Relaxed structures from a DFT study of an N vacancy near the interface of pseudomorphic Al0.25Ga0.75N on GaN(0001)

They can include metastable forms and reference structures, such as a clean host or a free molecule. Learned potentials proposed many of the starting structures, and made any amorphous part.

A periodic cell (Al40Ga280N319, net moment 1 μB), relaxed in HSE06:
639
Lattice="12.7344 11.0283 0 -12.7344 11.0283 0 0 0 25.7721" pbc="T T T"
N -0.009 1.823 0.694
N -4.789 4.595 0.707
N -1.61 4.597 0.694
N 1.574 4.586 0.706
N 4.763 4.589 0.722
N 0 7.343 0.674
N 3.172 7.344 0.722
N 6.362 7.348 0.668
N -6.373 7.354 0.668
N -3.189 7.354 0.712
N -11.145 10.106 0.711
N -7.967 10.113 0.716
N -4.778 10.108 0.715
N -1.595 10.102 0.717
N 1.588 10.103 0.716
N 4.766 10.102 0.713
N 7.955 10.104 0.71
N 11.134 10.101 0.707
N -9.559 12.872 0.673
N -6.374 12.867 0.717
N -3.187 12.862 0.671
N -0.004 12.865 0.715
N 3.178 12.863 0.668
N 6.359 12.866 0.71
N 9.541 12.863 0.66
N -4.784 15.618 0.714
N -1.595 15.619 0.713
N 1.585 15.62 0.712
N 4.77 15.622 0.711
N -3.189 18.377 0.711
N -0.004 18.378 0.667
N 3.179 18.383 0.712
Ga -3.197 3.667 1.325
Ga -0.026 3.663 1.307
Ga 3.162 3.675 1.35
Ga -4.786 6.436 1.334
Ga -1.593 6.434 1.333
Ga 4.775 6.433 1.339
Ga -9.555 9.19 1.349
Ga -6.373 9.187 1.338
Ga -0.003 9.175 1.344
Ga 6.362 9.181 1.335
Ga 9.544 9.185 1.346
Ga -11.144 11.948 1.333
Ga -4.776 11.95 1.339
Ga -1.6 11.945 1.339
Ga 1.592 11.945 1.338
Ga 4.764 11.946 1.335
Ga 7.956 11.946 1.332
Ga 11.127 11.942 1.325
Ga -7.974 11.955 1.344
Ga -3.188 14.696 1.337
Ga -0.004 14.701 1.349
Ga 3.178 14.696 1.336
Ga 6.358 14.702 1.346
Ga -4.785 17.46 1.337
Ga -1.591 17.462 1.335
Ga 1.583 17.463 1.335
Ga 4.775 17.464 1.336
Ga -0.005 20.211 1.333
Ga 1.579 6.416 1.35
Ga -3.188 9.189 1.351
Ga 3.177 9.183 1.351
Ga -6.376 14.703 1.352
N -0.068 3.639 3.24
N -3.209 3.669 3.281
N 3.144 3.693 3.324
N -4.783 6.437 3.293
N -1.592 6.433 3.291
N 1.585 6.391 3.324
N 4.777 6.434 3.293
N -9.554 9.193 3.302
N -6.375 9.195 3.297
N -3.187 9.189 3.303
N 0.002 9.167 3.305
N 3.178 9.178 3.303
N 6.363 9.185 3.292
N 9.544 9.183 3.299
N -4.78 11.95 3.296
N -1.595 11.939 3.297
N 1.59 11.941 3.295
N 4.767 11.943 3.293
N 7.951 11.944 3.289
N 11.122 11.933 3.281
N -11.144 11.951 3.29
N -7.977 11.963 3.305
N -6.379 14.706 3.304
N -3.187 14.698 3.295
N -0.003 14.7 3.302
N 3.178 14.699 3.293
N 6.356 14.703 3.299
N -4.779 17.458 3.293
N -1.591 17.46 3.293
N 1.589 17.462 3.293
N 4.774 17.464 3.293
N -0.002 20.216 3.292
Ga -0.02 1.818 3.908
Ga -4.788 4.596 3.927
Ga -1.621 4.591 3.908
Ga 4.762 4.6 3.935
Ga -3.185 7.35 3.929
Ga 3.181 7.337 3.935
Ga -6.372 7.357 3.933
Ga 6.367 7.35 3.935
Ga -11.146 10.113 3.929
Ga -7.966 10.121 3.934
Ga -4.779 10.111 3.932
Ga -1.588 10.098 3.934
Ga 1.59 10.101 3.934
Ga 4.772 10.104 3.931
Ga 7.954 10.107 3.928
Ga 11.136 10.102 3.927
Ga -6.374 12.869 3.934
Ga -3.185 12.862 3.936
Ga -0.002 12.861 3.932
Ga 3.179 12.863 3.934
Ga 6.36 12.863 3.928
Ga 9.54 12.863 3.924
Ga -4.78 15.621 3.932
Ga -1.595 15.621 3.93
Ga 1.589 15.623 3.93
Ga 4.767 15.625 3.929
Ga -3.186 18.375 3.93
Ga -0.001 18.38 3.933
Ga 3.181 18.382 3.93
Ga 1.492 4.538 3.967
Ga 0.007 7.327 3.954
Ga -9.568 12.887 3.953
N -0.008 1.825 5.864
N -4.78 4.6 5.884
N -1.609 4.597 5.864
N 4.804 4.614 5.885
N -3.17 7.35 5.886
N 0.066 7.284 5.911
N -6.367 7.363 5.889
N 3.215 7.366 5.885
N 6.385 7.36 5.89
N -11.138 10.127 5.886
N -7.967 10.14 5.891
N -4.772 10.11 5.888
N -1.572 10.085 5.891
N 1.596 10.104 5.89
N 4.782 10.114 5.888
N 7.962 10.113 5.885
N 11.143 10.11 5.884
N -6.367 12.872 5.891
N -3.177 12.858 5.891
N 0.002 12.863 5.888
N 3.182 12.866 5.889
N 6.366 12.87 5.885
N 9.546 12.867 5.88
N -9.576 12.959 5.911
N -4.764 15.623 5.888
N -1.587 15.624 5.887
N 1.593 15.626 5.887
N 4.773 15.628 5.886
N -3.177 18.381 5.886
N 0.005 18.387 5.888
N 3.186 18.389 5.887
Ga 0.033 3.697 6.396
Ga -3.189 3.675 6.517
Ga -4.771 6.439 6.52
Ga -1.573 6.426 6.52
Ga 4.797 6.445 6.528
Ga -9.551 9.201 6.523
Ga -6.373 9.206 6.522
Ga -3.179 9.187 6.524
Ga 0.025 9.154 6.528
Ga 3.191 9.197 6.527
Ga 6.373 9.196 6.524
Ga 9.553 9.191 6.522
Ga -4.776 11.947 6.525
Ga -1.584 11.933 6.523
Ga 1.592 11.943 6.525
Ga 7.957 11.949 6.52
Ga 11.136 11.949 6.518
Ga -11.141 11.971 6.52
Ga -7.977 11.988 6.528
Ga 4.777 11.951 6.523
Ga -6.356 14.707 6.528
Ga -3.175 14.701 6.524
Ga 0.003 14.703 6.523
Ga 3.183 14.706 6.523
Ga 6.365 14.708 6.521
Ga -4.765 17.461 6.525
Ga -1.586 17.463 6.523
Ga 1.595 17.465 6.523
Ga 4.777 17.467 6.522
Ga 0.004 20.228 6.52
Ga 3.163 3.816 6.568
Ga 1.702 6.345 6.568
N 0.033 3.697 8.4
N -3.176 3.68 8.471
N 3.199 3.68 8.52
N -4.772 6.437 8.476
N -1.586 6.438 8.474
N 1.602 6.446 8.52
N 4.787 6.44 8.486
N -9.549 9.195 8.481
N -6.366 9.195 8.478
N -3.181 9.191 8.482
N 0.006 9.189 8.481
N 3.191 9.194 8.486
N 6.373 9.196 8.48
N 9.556 9.195 8.48
N -4.773 11.95 8.481
N -1.588 11.945 8.479
N 1.595 11.947 8.481
N -11.137 11.953 8.474
N -7.957 11.954 8.481
N 4.779 11.951 8.479
N 7.962 11.952 8.476
N 11.148 11.956 8.472
N -6.359 14.709 8.486
N -3.177 14.705 8.48
N 0.004 14.705 8.482
N 3.187 14.707 8.479
N 6.372 14.708 8.48
N -4.767 17.464 8.481
N -1.586 17.464 8.479
N 1.596 17.464 8.478
N 4.778 17.465 8.478
N 0.004 20.224 8.476
Ga 0.009 1.857 9.085
Ga -4.768 4.6 9.112
Ga -1.572 4.596 9.085
Ga 1.603 4.602 9.124
Ga 4.79 4.606 9.132
Ga -6.364 7.356 9.111
Ga -3.179 7.351 9.113
Ga 0.002 7.356 9.12
Ga 3.2 7.36 9.132
Ga 6.378 7.358 9.118
Ga -11.142 10.117 9.113
Ga -7.956 10.116 9.114
Ga -4.774 10.112 9.116
Ga -1.586 10.109 9.115
Ga 1.596 10.11 9.119
Ga 4.783 10.115 9.118
Ga 7.964 10.115 9.116
Ga 11.149 10.118 9.112
Ga -9.546 12.868 9.119
Ga -6.364 12.869 9.119
Ga -3.179 12.866 9.114
Ga 0.003 12.865 9.116
Ga 3.186 12.869 9.114
Ga 6.371 12.869 9.115
Ga 9.555 12.871 9.109
Ga -4.765 15.627 9.119
Ga -1.588 15.626 9.116
Ga 1.596 15.627 9.116
Ga 4.778 15.627 9.115
Ga -3.176 18.384 9.117
Ga 0.004 18.385 9.112
Ga 3.186 18.384 9.115
N 0.004 1.847 11.051
N -4.768 4.599 11.069
N -1.584 4.596 11.051
N 1.595 4.598 11.079
N 4.781 4.602 11.085
N -3.18 7.35 11.071
N -6.364 7.355 11.066
N 0.001 7.355 11.074
N 3.192 7.354 11.085
N 6.374 7.357 11.072
N -11.143 10.116 11.071
N -7.954 10.114 11.072
N -4.775 10.112 11.073
N -1.586 10.112 11.073
N 1.593 10.112 11.076
N 4.782 10.115 11.076
N 7.961 10.115 11.073
N 11.149 10.116 11.069
N -9.547 12.867 11.073
N -6.364 12.866 11.076
N -3.18 12.868 11.068
N 0.003 12.865 11.074
N 3.186 12.869 11.068
N 6.371 12.867 11.072
N 9.554 12.87 11.062
N -4.767 15.628 11.076
N -1.59 15.627 11.073
N 1.597 15.627 11.073
N 4.776 15.628 11.072
N -3.178 18.382 11.074
N 0.003 18.384 11.066
N 3.186 18.381 11.072
Ga -3.176 3.678 11.701
Ga 0.003 3.679 11.7
Ga 3.188 3.676 11.712
Ga -4.775 6.437 11.708
Ga -1.587 6.432 11.705
Ga 1.593 6.438 11.712
Ga 4.786 6.439 11.721
Ga -9.549 9.195 11.698
Ga -6.365 9.19 11.71
Ga -3.18 9.191 11.698
Ga 0.002 9.19 11.714
Ga 3.188 9.195 11.706
Ga 6.372 9.193 11.713
Ga 9.556 9.195 11.698
Ga -4.77 11.95 11.712
Ga -1.591 11.949 11.712
Ga -11.142 11.954 11.705
Ga -7.958 11.95 11.714
Ga 1.597 11.951 11.712
Ga 4.777 11.952 11.712
Ga 7.965 11.953 11.709
Ga 11.147 11.956 11.701
Ga -6.36 14.706 11.706
Ga -3.179 14.704 11.713
Ga 0.003 14.706 11.7
Ga 3.187 14.705 11.711
Ga 6.371 14.708 11.697
Ga -4.771 17.466 11.714
Ga -1.586 17.465 11.711
Ga 1.593 17.466 11.71
Ga 4.78 17.466 11.71
Ga 0.003 20.22 11.709
N 0.001 3.678 13.647
N -9.55 9.193 13.647
N -3.182 9.191 13.647
N 9.553 9.193 13.647
N 0.002 14.706 13.649
N 6.369 14.707 13.646
N -3.18 3.644 13.664
N 3.186 3.644 13.674
N -1.56 6.45 13.668
N -4.804 6.452 13.67
N 1.564 6.453 13.674
N 4.809 6.453 13.679
N -6.366 9.157 13.671
N 0.002 9.158 13.674
N 3.186 9.194 13.653
N 6.37 9.158 13.674
N -11.113 11.968 13.668
N -7.987 11.966 13.674
N -4.743 11.966 13.673
N -1.62 11.966 13.673
N 1.624 11.967 13.673
N 4.747 11.967 13.673
N 7.992 11.968 13.67
N 11.116 11.968 13.664
N -6.364 14.706 13.653
N -3.181 14.671 13.673
N 3.186 14.672 13.672
N -4.802 17.481 13.674
N -1.559 17.48 13.672
N 1.563 17.481 13.671
N 4.807 17.481 13.671
N 0.002 20.186 13.67
Ga 0.001 1.842 14.287
Ga -4.774 4.596 14.285
Ga -1.589 4.596 14.287
Ga 1.592 4.596 14.288
Ga 4.779 4.596 14.291
Al -6.366 7.354 14.273
Ga -3.182 7.355 14.286
Al 0.001 7.353 14.273
Ga 3.185 7.356 14.291
Al 6.371 7.355 14.278
Ga -11.14 10.111 14.286
Ga -7.959 10.11 14.289
Ga -4.772 10.109 14.288
Ga -1.592 10.11 14.289
Ga 1.595 10.111 14.291
Ga 4.776 10.111 14.291
Ga 7.963 10.111 14.288
Ga 11.143 10.112 14.285
Al -9.55 12.868 14.273
Ga -6.365 12.869 14.291
Al -3.182 12.867 14.276
Ga 0.001 12.87 14.289
Al 3.185 12.868 14.275
Ga 6.369 12.871 14.287
Al 9.554 12.869 14.269
Ga -4.774 15.624 14.291
Ga -1.588 15.624 14.289
Ga 1.592 15.624 14.288
Ga 4.779 15.625 14.287
Ga -3.181 18.385 14.289
Al 0.002 18.383 14.274
Ga 3.185 18.385 14.287
N 0 1.874 16.244
N -4.805 4.578 16.242
N -1.562 4.579 16.244
N 1.561 4.578 16.245
N 4.806 4.578 16.247
N -6.367 7.353 16.169
N -3.183 7.388 16.244
N 0 7.353 16.169
N 3.184 7.388 16.247
N 6.369 7.354 16.173
N -11.112 10.093 16.243
N -7.989 10.092 16.245
N -4.745 10.092 16.245
N -1.622 10.093 16.246
N 1.622 10.093 16.247
N 4.746 10.093 16.247
N 7.99 10.093 16.245
N 11.113 10.094 16.242
N -9.551 12.867 16.169
N -6.367 12.902 16.247
N -3.183 12.867 16.171
N 0 12.902 16.246
N 3.184 12.867 16.171
N 6.367 12.902 16.244
N 9.552 12.868 16.166
N -4.805 15.607 16.248
N -1.561 15.607 16.246
N 1.562 15.607 16.245
N 4.806 15.607 16.244
N -3.183 18.417 16.245
N 0 18.382 16.169
N 3.184 18.416 16.244
Ga -3.184 3.669 16.846
Al 0 3.677 16.843
Ga 3.183 3.668 16.848
Ga -4.783 6.438 16.846
Ga -1.585 6.438 16.848
Ga 1.584 6.438 16.848
Ga 4.783 6.438 16.85
Al -9.551 9.191 16.843
Ga -6.367 9.183 16.848
Al -3.184 9.191 16.844
Ga 0 9.182 16.849
Al 3.184 9.191 16.846
Ga 6.368 9.183 16.85
Al 9.551 9.191 16.843
Ga -11.135 11.952 16.847
Ga -7.966 11.952 16.848
Ga -4.768 11.952 16.85
Ga -1.599 11.952 16.85
Ga 1.599 11.952 16.85
Ga 4.768 11.953 16.849
Ga 7.967 11.953 16.846
Ga 11.135 11.953 16.846
Al -6.367 14.705 16.846
Al 0 14.705 16.845
Ga 3.184 14.697 16.848
Al 6.367 14.706 16.843
Ga -1.584 17.466 16.849
Ga 1.585 17.467 16.848
Ga 4.783 17.467 16.848
Ga 0 20.211 16.846
Ga -3.183 14.697 16.85
Ga -4.782 17.466 16.85
N -0.002 3.676 18.736
N -9.552 9.19 18.736
N -3.185 9.191 18.737
N 3.182 9.19 18.739
N 9.549 9.19 18.736
N -6.368 14.704 18.739
N -0.001 14.704 18.738
N 6.365 14.705 18.735
N -3.186 3.639 18.804
N 3.182 3.639 18.806
N -4.81 6.452 18.804
N -1.561 6.452 18.805
N 1.558 6.452 18.806
N 4.806 6.452 18.807
N -6.369 9.153 18.806
N -0.002 9.153 18.806
N 6.366 9.152 18.807
N -11.111 11.966 18.805
N -7.993 11.966 18.806
N -4.744 11.966 18.807
N -1.626 11.966 18.807
N 1.623 11.966 18.807
N 4.741 11.966 18.806
N 7.989 11.966 18.803
N 11.108 11.966 18.804
N -3.185 14.666 18.808
N 3.182 14.667 18.806
N -4.809 17.48 18.808
N -1.561 17.48 18.806
N 1.558 17.48 18.805
N 4.806 17.48 18.805
N -0.001 20.181 18.804
Ga -0.002 1.845 19.408
Ga -4.785 4.592 19.407
Ga -1.587 4.591 19.408
Ga 1.583 4.591 19.409
Ga 4.78 4.591 19.411
Al -6.369 7.352 19.408
Ga -3.186 7.36 19.409
Al -0.002 7.352 19.408
Ga 3.182 7.36 19.411
Al 6.365 7.352 19.41
Ga -11.137 10.105 19.409
Ga -7.967 10.106 19.41
Ga -4.77 10.105 19.411
Ga -1.6 10.105 19.411
Ga 1.597 10.105 19.411
Ga 4.767 10.105 19.411
Ga 7.964 10.105 19.409
Ga 11.134 10.105 19.407
Al -9.552 12.866 19.408
Ga -6.369 12.874 19.412
Al -3.185 12.866 19.411
Ga -0.002 12.874 19.411
Al 3.182 12.866 19.409
Ga 6.365 12.874 19.408
Al 9.548 12.866 19.406
Ga -4.784 15.619 19.412
Ga -1.586 15.619 19.411
Ga 1.584 15.619 19.41
Ga 4.78 15.62 19.409
Ga -3.185 18.388 19.41
Al -0.001 18.38 19.408
Ga 3.182 18.388 19.409
N -6.371 7.352 21.298
N -0.003 7.352 21.298
N 6.363 7.35 21.301
N -9.553 12.866 21.298
N -3.186 12.865 21.301
N 3.18 12.865 21.299
N 9.546 12.865 21.295
N -0.003 18.379 21.298
N -0.003 1.873 21.366
N -4.813 4.577 21.366
N -1.564 4.576 21.366
N 1.556 4.575 21.368
N 4.804 4.575 21.37
N -3.187 7.39 21.367
N 3.181 7.388 21.369
N -11.113 10.089 21.367
N -7.994 10.091 21.369
N -4.746 10.09 21.37
N -1.627 10.089 21.37
N 1.621 10.089 21.37
N 4.739 10.089 21.369
N 7.988 10.089 21.367
N 11.107 10.088 21.365
N -6.37 12.903 21.37
N -0.003 12.902 21.37
N 6.363 12.902 21.367
N -4.811 15.603 21.37
N -1.562 15.603 21.369
N 1.556 15.604 21.369
N 4.804 15.604 21.367
N -3.187 18.416 21.368
N 3.181 18.417 21.368
Ga -3.189 3.666 21.966
Al -0.004 3.675 21.969
Ga 3.18 3.666 21.971
Ga -4.787 6.437 21.97
Ga -1.588 6.438 21.969
Ga 1.581 6.436 21.971
Ga 4.779 6.436 21.975
Al -9.553 9.19 21.973
Ga -6.371 9.182 21.973
Al -3.187 9.19 21.974
Ga -0.003 9.18 21.974
Al 3.18 9.188 21.975
Ga 6.364 9.18 21.972
Al 9.547 9.188 21.971
Ga -11.137 11.95 21.969
Ga -1.602 11.95 21.974
Ga 1.596 11.95 21.973
Ga 7.962 11.95 21.969
Ga 11.13 11.949 21.966
Ga -7.97 11.951 21.973
Ga -4.771 11.951 21.974
Ga 4.764 11.95 21.971
Al -6.371 14.703 21.976
Ga -3.187 14.694 21.973
Al -0.003 14.703 21.974
Ga 3.18 14.695 21.972
Al 6.363 14.703 21.971
Ga -4.786 17.464 21.972
Ga -1.587 17.464 21.972
Ga 1.582 17.465 21.971
Ga 4.78 17.465 21.971
Ga -0.003 20.208 21.97
N -3.193 3.634 23.921
N 3.178 3.635 23.928
N -0.008 3.673 23.863
N 1.552 6.45 23.928
N 4.803 6.449 23.933
N -4.815 6.453 23.927
N -1.562 6.455 23.925
N -0.004 9.147 23.931
N 6.362 9.147 23.929
N -9.554 9.189 23.867
N -6.372 9.151 23.93
N -3.188 9.19 23.868
N 3.178 9.185 23.87
N 9.545 9.186 23.864
N -11.11 11.964 23.925
N -7.999 11.967 23.931
N -4.746 11.967 23.931
N -1.63 11.964 23.931
N 1.621 11.964 23.931
N 4.735 11.964 23.929
N 7.986 11.964 23.925
N 11.1 11.962 23.921
N -6.374 14.703 23.87
N -3.188 14.662 23.931
N -0.004 14.702 23.868
N 3.179 14.662 23.929
N 6.36 14.702 23.864
N -4.815 17.478 23.929
N -1.561 17.479 23.929
N 1.554 17.48 23.928
N 4.806 17.48 23.928
N -0.004 20.177 23.927
Ga -0.006 1.835 24.518
Ga -4.788 4.592 24.527
Ga -1.599 4.593 24.518
Ga 1.581 4.59 24.526
Ga 4.771 4.589 24.537
Al -0.003 7.348 24.543
Al 6.362 7.349 24.541
Al -6.372 7.352 24.54
Ga -3.189 7.357 24.53
Ga 3.176 7.352 24.537
Ga -11.142 10.105 24.529
Ga -7.968 10.108 24.534
Ga -4.775 10.106 24.533
Ga -1.599 10.104 24.534
Ga 1.591 10.103 24.534
Ga 4.766 10.103 24.532
Ga 7.958 10.104 24.529
Ga 11.133 10.102 24.526
Al -9.556 12.867 24.543
Ga -6.373 12.87 24.535
Al -3.187 12.864 24.543
Ga -0.004 12.869 24.533
Al 3.179 12.864 24.541
Ga 6.361 12.869 24.529
Al 9.543 12.863 24.533
Ga -4.785 15.618 24.533
Ga -1.592 15.619 24.532
Ga 1.583 15.619 24.531
Ga 4.774 15.62 24.53
Ga -3.188 18.382 24.53
Al -0.004 18.378 24.539
Ga 3.18 18.385 24.531
